Relaxed surfaces of Li3Nd3Mo2O12 (Ia-3d)

Miller indices refer to the conventional cell with roughly a = 12.5 Å. A slab's termination, or an adsorbate's site, needn't be the most stable one. Unless it was free, the lattice is the bulk crystal's, which may come from another functional.

A (110) slab (24 Li, 16 Mo, 24 Nd and 96 O atoms), relaxed in r2SCAN with the first 80 atoms held:
160
Lattice="10.7915 0 0 -3.5972 10.1743 0 0 0 32.9434" pbc="T T F"
O 2.662 2.377 12.166
O -0.863 7.797 12.166
Nd 2.698 0 12.657
Li 4.496 2.544 12.657
Nd 6.295 5.087 12.657
Li -2.698 7.631 12.657
O 4.951 0.758 13.148
O -3.152 9.416 13.148
O -0.61 5.036 13.347
O 2.409 5.139 13.347
Li 8.094 1.908 13.758
Nd 0.899 3.179 13.758
Nd 0.899 6.995 13.758
Li 4.496 8.267 13.758
O 9.928 1.399 13.86
O 2.662 8.775 13.86
O 4.785 3.803 14.059
O 7.805 3.751 14.148
O 4.785 6.423 14.148
O 7.805 6.371 14.059
O 1.607 1.04 14.661
O 0.192 9.135 14.661
Mo 0 0 14.86
Mo 5.396 0 14.86
Mo -1.799 5.087 14.86
Mo 3.597 5.087 14.86
O 7.003 1.04 15.059
O 5.587 9.135 15.059
O 2.409 3.751 15.571
O -0.61 6.423 15.571
O -0.61 3.803 15.661
O 2.409 6.371 15.661
O 4.532 1.399 15.86
O -2.734 8.775 15.86
Li 2.698 1.908 15.961
Nd 6.295 3.179 15.961
Nd 6.295 6.995 15.961
Li -0.899 8.267 15.961
O 4.785 5.036 16.372
O 7.805 5.139 16.372
O 10.347 0.758 16.571
O 2.243 9.416 16.571
Nd 8.094 0 17.062
Li -0.899 2.544 17.062
Nd 0.899 5.087 17.062
Li 2.698 7.631 17.062
O 8.058 2.377 17.554
O 4.532 7.797 17.554
O 2.243 1.44 17.753
O -0.445 8.734 17.753
Nd 4.496 0.636 18.164
Li 4.496 4.451 18.164
Li 8.094 5.723 18.164
Nd -2.698 9.538 18.164
O 5.587 2.891 18.265
O 7.003 7.283 18.265
O 0.192 3.236 18.464
O 1.607 6.938 18.464
O 2.662 4.109 18.554
O -0.863 6.065 18.554
O 6.75 0.682 19.066
O 5.84 9.492 19.066
Mo 1.799 2.544 19.265
Mo 7.194 2.544 19.265
Mo 0 7.631 19.265
Mo 5.396 7.631 19.265
O 7.639 4.405 19.464
O 4.951 5.769 19.464
O 0.935 0.978 19.977
O 0.863 9.196 19.977
O 3.405 1.851 20.066
O -1.607 8.323 20.066
O 8.801 2.196 20.265
O 3.789 7.978 20.265
Li 9.892 0.636 20.367
Nd -0.899 4.451 20.367
Nd 2.698 5.723 20.367
Li 2.698 9.538 20.367
O 1.354 3.647 20.778
O 0.445 6.528 20.778
O -1.25 4.693 7.85
O 3.049 5.481 7.85
Nd 8.094 0 8.488
Li -1.036 2.973 8.487
Nd 0.899 5.087 8.542
Li 2.834 7.202 8.487
O 0.761 2.72 8.92
O 6.693 3.567 8.878
O 5.897 6.608 8.878
O 1.038 7.455 8.92
Nd 4.401 4.464 9.217
Nd 8.19 5.71 9.217
O 3.401 2.237 9.415
O -1.602 7.937 9.415
Li 4.441 0.744 9.469
O 8.792 1.809 9.533
O 3.798 8.365 9.533
Li -2.642 9.431 9.469
O 6.326 0.912 9.606
O 6.264 9.263 9.606
Mo 1.857 2.494 10.397
Mo 7.124 2.612 10.422
O 2.255 4.371 10.376
O -0.456 5.803 10.376
Mo 5.466 7.562 10.422
Mo -0.058 7.681 10.397
O 1.39 0.629 10.645
O 0.409 9.545 10.645
O 8.049 4.126 11.063
O 4.541 6.048 11.063
O 5.583 3.191 11.255
O 7.007 6.984 11.255
Nd 9.942 0.701 11.549
O 0.168 2.822 11.535
O 1.631 7.352 11.535
Nd 2.648 9.473 11.549
Li -0.876 4.41 11.58
Li 2.675 5.764 11.58
O 7.64 1.456 11.857
O 4.95 8.718 11.857
O 6.337 2.71 20.975
O 6.253 7.464 20.975
Nd 6.295 5.087 21.362
Nd 2.698 0 21.537
Li 4.566 2.35 21.476
Li 8.024 7.824 21.476
O 4.094 4.199 21.84
O 8.497 5.975 21.84
O 9.596 0.085 22.246
O 2.994 10.09 22.246
Nd 8.023 1.839 22.645
Li 0.845 3.152 22.597
Li 0.954 7.022 22.597
Nd 4.567 8.336 22.645
O -0.974 3.749 22.708
O 2.772 6.425 22.708
O 4.063 1.297 22.934
O -2.265 8.877 22.934
O 1.196 1.354 23.038
O 0.603 8.821 23.038
Mo 3.641 4.906 23.435
Mo -1.843 5.269 23.435
O 7.396 4.089 23.459
O 5.194 6.086 23.459
O 2.074 4.061 23.775
O -0.275 6.113 23.775
Mo 10.691 0.12 23.924
Mo 1.899 10.055 23.924
O 6.341 1.454 24.366
O 6.249 8.72 24.366
O 9.598 1.352 24.532
O 2.992 8.822 24.532
Nd 2.808 1.858 24.642
Nd -1.009 8.317 24.642
Li 6.146 3.312 24.668
Li 6.444 6.863 24.668
O 4.377 3.914 24.795
O 8.214 6.26 24.795
O 1.234 0.048 25.264
O 0.564 10.127 25.264

A (110) slab (24 Li, 16 Mo, 24 Nd and 96 O atoms), relaxed in r2SCAN with the first 84 atoms held:
160
Lattice="10.7915 0 0 -3.5972 10.1743 0 0 0 33.1425" pbc="T T F"
Mo 0 0 12.166
Mo 5.396 0 12.166
Mo -1.799 5.087 12.166
Mo 3.597 5.087 12.166
O 1.99 4.047 12.365
O -0.192 6.127 12.365
O 6.584 1.336 12.877
O 6.006 8.839 12.877
O 9.603 1.284 12.967
O 2.987 8.89 12.967
O 4.46 3.688 13.166
O 8.13 6.486 13.166
Nd 2.698 1.908 13.267
Li 6.295 3.179 13.267
Li 6.295 6.995 13.267
Nd -0.899 8.267 13.267
O 4.207 0.052 13.678
O -2.409 10.123 13.678
O -1.354 4.329 13.877
O 3.152 5.846 13.877
Nd 8.094 0 14.368
Li -0.899 2.544 14.368
Nd 0.899 5.087 14.368
Li 2.698 7.631 14.368
O 0.935 2.71 14.86
O 0.863 7.464 14.86
O 6.75 3.647 15.059
O 5.84 6.528 15.059
Li 4.496 0.636 15.47
Nd 4.496 4.451 15.47
Nd 8.094 5.723 15.47
Li -2.698 9.538 15.47
O 3.405 2.196 15.571
O -1.607 7.978 15.571
O 8.801 1.851 15.77
O 3.789 8.323 15.77
O 6.331 0.978 15.86
O 6.259 9.196 15.86
O 2.243 4.405 16.372
O -0.445 5.769 16.372
Mo 1.799 2.544 16.571
Mo 7.194 2.544 16.571
Mo 0 7.631 16.571
Mo 5.396 7.631 16.571
O 1.354 0.682 16.77
O 0.445 9.492 16.77
O 8.058 4.109 17.283
O 4.532 6.065 17.283
O 5.587 3.236 17.372
O 7.003 6.938 17.372
O 0.192 2.891 17.571
O 1.607 7.283 17.571
Nd 9.892 0.636 17.673
Li -0.899 4.451 17.673
Li 2.698 5.723 17.673
Nd 2.698 9.538 17.673
O 7.639 1.44 18.084
O 4.951 8.734 18.084
O 2.662 2.377 18.283
O -0.863 7.797 18.283
Nd 2.698 0 18.774
Li 4.496 2.544 18.774
Nd 6.295 5.087 18.774
Li -2.698 7.631 18.774
O 4.951 0.758 19.265
O -3.152 9.416 19.265
O -0.61 5.036 19.464
O 2.409 5.139 19.464
Li 8.094 1.908 19.875
Nd 0.899 3.179 19.875
Nd 0.899 6.995 19.875
Li 4.496 8.267 19.875
O 9.928 1.399 19.977
O 2.662 8.775 19.977
O 4.785 3.803 20.176
O 7.805 6.371 20.176
O 7.805 3.751 20.265
O 4.785 6.423 20.265
O 1.607 1.04 20.778
O 0.192 9.135 20.778
Mo 0 0 20.977
Mo 5.396 0 20.977
Mo -1.799 5.087 20.977
Mo 3.597 5.087 20.977
O 6.148 8.086 6.64
O 2.916 3.548 7.345
Mo 2.933 1.827 7.746
O 5.224 5.569 7.923
Mo 5.455 7.344 8.011
O 4.408 0.91 8.226
O 1.618 0.85 8.458
O 3.84 7.904 8.528
Nd 2.731 5.511 8.811
Li 6.192 1.04 8.905
Nd -0.987 4.488 8.928
O 0.936 7.462 8.87
O 9.28 2.371 8.965
Li -0.215 1.036 9.163
O -0.442 7.048 9.288
O 1.066 4.342 9.407
O 6.371 7.473 9.552
O 6.378 2.702 9.74
Nd -0.33 9.376 9.7
Li 4.513 2.438 10.086
Nd 6.237 4.834 10.194
O 8.415 5.744 10.408
Li 8.019 7.523 10.391
O 3.977 4.231 10.462
O 2.942 10.123 10.581
O 6.047 10.104 10.609
Li 0.883 6.828 10.908
Nd 8.223 1.93 10.95
Li 0.932 3.293 10.974
O 2.794 6.439 11.072
Nd 4.402 8.32 11.101
O -0.9 3.766 11.232
O 4.096 1.049 11.268
O -2.19 8.971 11.293
O 0.965 1.433 11.511
O 0.784 8.64 11.556
O 5.204 6.108 11.974
O 7.415 4.022 12.077
O 5.616 9.109 21.065
O 7.002 1.021 21.169
O 2.583 3.553 21.587
O -0.833 6.52 21.631
O -0.392 3.883 21.85
O 2.297 6.136 21.875
O -2.699 8.854 21.91
Nd 6.2 3.233 22.041
O 4.593 1.352 22.07
Li 2.681 1.741 22.235
Nd 6.424 7.017 22.192
Li -0.866 8.38 22.168
O 7.846 5.017 22.533
O 4.741 5.036 22.562
O 10.213 0.657 22.734
O 2.179 9.318 22.68
Li 9.818 2.436 22.752
Nd 4.438 9.922 22.948
Li 2.715 7.525 23.056
Nd 1.468 4.289 23.443
O 4.58 7.789 23.403
O 8.169 2.386 23.59
O -0.733 9.429 23.735
O 1.356 1.961 23.854
Li -2.014 6.123 23.979
Li 4.393 6.127 24.238
O 7.481 7.458 24.177
Nd -2.786 9.575 24.214
Nd 4.53 0.424 24.331
O 2.735 2.375 24.272
O 5.638 2.817 24.615
O -0.181 5.937 24.685
O 2.61 5.998 24.917
Mo 7.253 2.257 25.132
O 7.023 0.482 25.219
Mo 1.135 6.914 25.396
O 1.118 8.635 25.798
O 7.946 2.999 26.502

A (100) slab (24 Li, 16 Mo, 24 Nd and 96 O atoms), relaxed in r2SCAN with the first 64 atoms held:
160
Lattice="12.461 0 0 0 12.461 0 0 0 27.981" pbc="T T F"
O 8.983 1.339 12.008
O 3.478 4.892 12.008
O 9.708 7.569 12.008
O 2.753 11.122 12.008
O 4.892 2.471 12.289
O 7.569 3.759 12.289
O 1.339 8.702 12.289
O 11.122 9.99 12.289
Li 1.558 0 12.652
Nd 4.673 0 12.652
Li 7.788 0 12.652
Nd 10.903 0 12.652
Mo 3.115 3.115 12.652
Mo 9.346 3.115 12.652
Nd 1.558 6.23 12.652
Li 4.673 6.23 12.652
Nd 7.788 6.23 12.652
Li 10.903 6.23 12.652
Mo 3.115 9.346 12.652
Mo 9.346 9.346 12.652
O 11.122 2.471 13.014
O 1.339 3.759 13.014
O 7.569 8.702 13.014
O 4.892 9.99 13.014
O 2.753 1.339 13.296
O 9.708 4.892 13.296
O 3.478 7.569 13.296
O 8.983 11.122 13.296
O 6.593 0.644 13.99
O 5.868 5.587 13.99
O 12.098 6.874 13.99
O 0.363 11.817 13.99
Li 0 3.115 14.21
Nd 6.23 3.115 14.21
Nd 0 9.346 14.21
Li 6.23 9.346 14.21
O 8.702 2.753 14.429
O 3.759 3.478 14.429
O 9.99 8.983 14.429
O 2.471 9.708 14.429
O 10.684 0.363 15.123
O 1.777 5.868 15.123
O 8.007 6.593 15.123
O 4.454 12.098 15.123
O 0.644 1.777 15.405
O 11.817 4.454 15.405
O 5.587 8.007 15.405
O 6.874 10.684 15.405
Mo 0 0 15.767
Mo 6.23 0 15.767
Nd 3.115 1.558 15.767
Li 9.346 1.558 15.767
Li 3.115 4.673 15.767
Nd 9.346 4.673 15.767
Mo 0 6.23 15.767
Mo 6.23 6.23 15.767
Nd 3.115 7.788 15.767
Li 9.346 7.788 15.767
Li 3.115 10.903 15.767
Nd 9.346 10.903 15.767
O 5.587 1.777 16.13
O 6.874 4.454 16.13
O 0.644 8.007 16.13
O 11.817 10.684 16.13
O 5.686 0.548 7.664
O 11.916 11.913 7.664
Nd 6.169 2.835 7.949
Nd 12.399 9.626 7.949
O 3.925 3.075 8.216
O 8.448 3.192 8.228
O 2.218 9.269 8.228
O 10.155 9.386 8.216
Li 11.428 3.671 8.256
Li 5.197 8.79 8.256
O 10.774 5.663 8.87
O 4.543 6.798 8.87
O 1.581 0.506 9.036
O 0.64 4.476 8.986
O 6.87 7.985 8.986
O 7.811 11.955 9.036
O 11.583 1.914 9.074
O 5.353 10.547 9.074
Mo 12.261 0.138 9.274
Li 3.156 1.634 9.314
Li 9.387 10.827 9.314
Mo 6.031 12.323 9.274
Li 9.064 4.54 9.41
Li 2.834 7.921 9.41
Nd 3.25 4.64 9.527
Nd 9.48 7.82 9.527
Nd 9.045 1.51 9.634
O 5.776 4.626 9.607
O 12.006 7.835 9.607
Nd 2.814 10.951 9.634
Mo 12.377 6.015 9.738
Mo 6.147 6.446 9.738
O 6.633 1.705 9.839
O 0.402 10.756 9.839
O 4.347 0.291 10.128
O 7.952 5.962 10.126
O 1.721 6.499 10.126
O 10.577 12.17 10.128
O 2.49 2.787 10.854
O 9.923 3.51 10.892
O 3.693 8.951 10.892
O 8.72 9.674 10.854
Nd 0.061 2.893 11.108
Li 6.23 3.082 11.051
Li -0.001 9.379 11.051
Nd 6.291 9.568 11.108
O 0.226 0.693 11.335
O 6.456 11.768 11.335
O 12.044 5.473 11.405
O 5.814 6.988 11.405
O 7.97 0.438 16.355
O 4.451 5.872 16.402
O 10.681 6.589 16.402
O 1.74 12.023 16.355
O 10.017 2.953 17.163
O 2.47 3.443 17.165
O 8.7 9.018 17.165
O 3.786 9.508 17.163
Nd 0.027 3.193 17.275
Nd 6.258 9.268 17.275
Li 6.298 3.057 17.544
O 0.401 5.579 17.487
O 6.632 6.882 17.487
Li 0.067 9.404 17.544
O 12.206 0.679 17.635
O 5.975 11.782 17.635
O 3.352 1.042 17.995
O 9.582 11.419 17.995
O 7.859 2.447 18.466
O 1.628 10.014 18.466
Li 10.826 0.088 18.703
Li 4.596 12.373 18.703
Nd 7.909 0.101 18.784
Nd 1.678 12.36 18.784
Mo 3.131 3.188 18.884
Mo 9.361 9.273 18.884
O 4.874 3.025 18.964
Mo 9.543 2.986 19.038
O 11.104 9.436 18.964
Mo 3.313 9.475 19.038
O 11.34 3.599 19.188
Nd 11.15 6.061 19.212
Nd 4.919 6.4 19.212
O 5.11 8.862 19.188
O 2.948 4.846 19.52
O 9.178 7.615 19.52
O 9.791 1.361 19.812
O 1.933 2.219 19.788
O 9.039 4.528 19.769
O 2.808 7.933 19.769
O 8.164 10.242 19.788
O 3.56 11.1 19.812
Li 7.97 6.08 20.335
Li 1.739 6.381 20.335
O 6.244 5.942 20.618
O 0.014 6.519 20.618
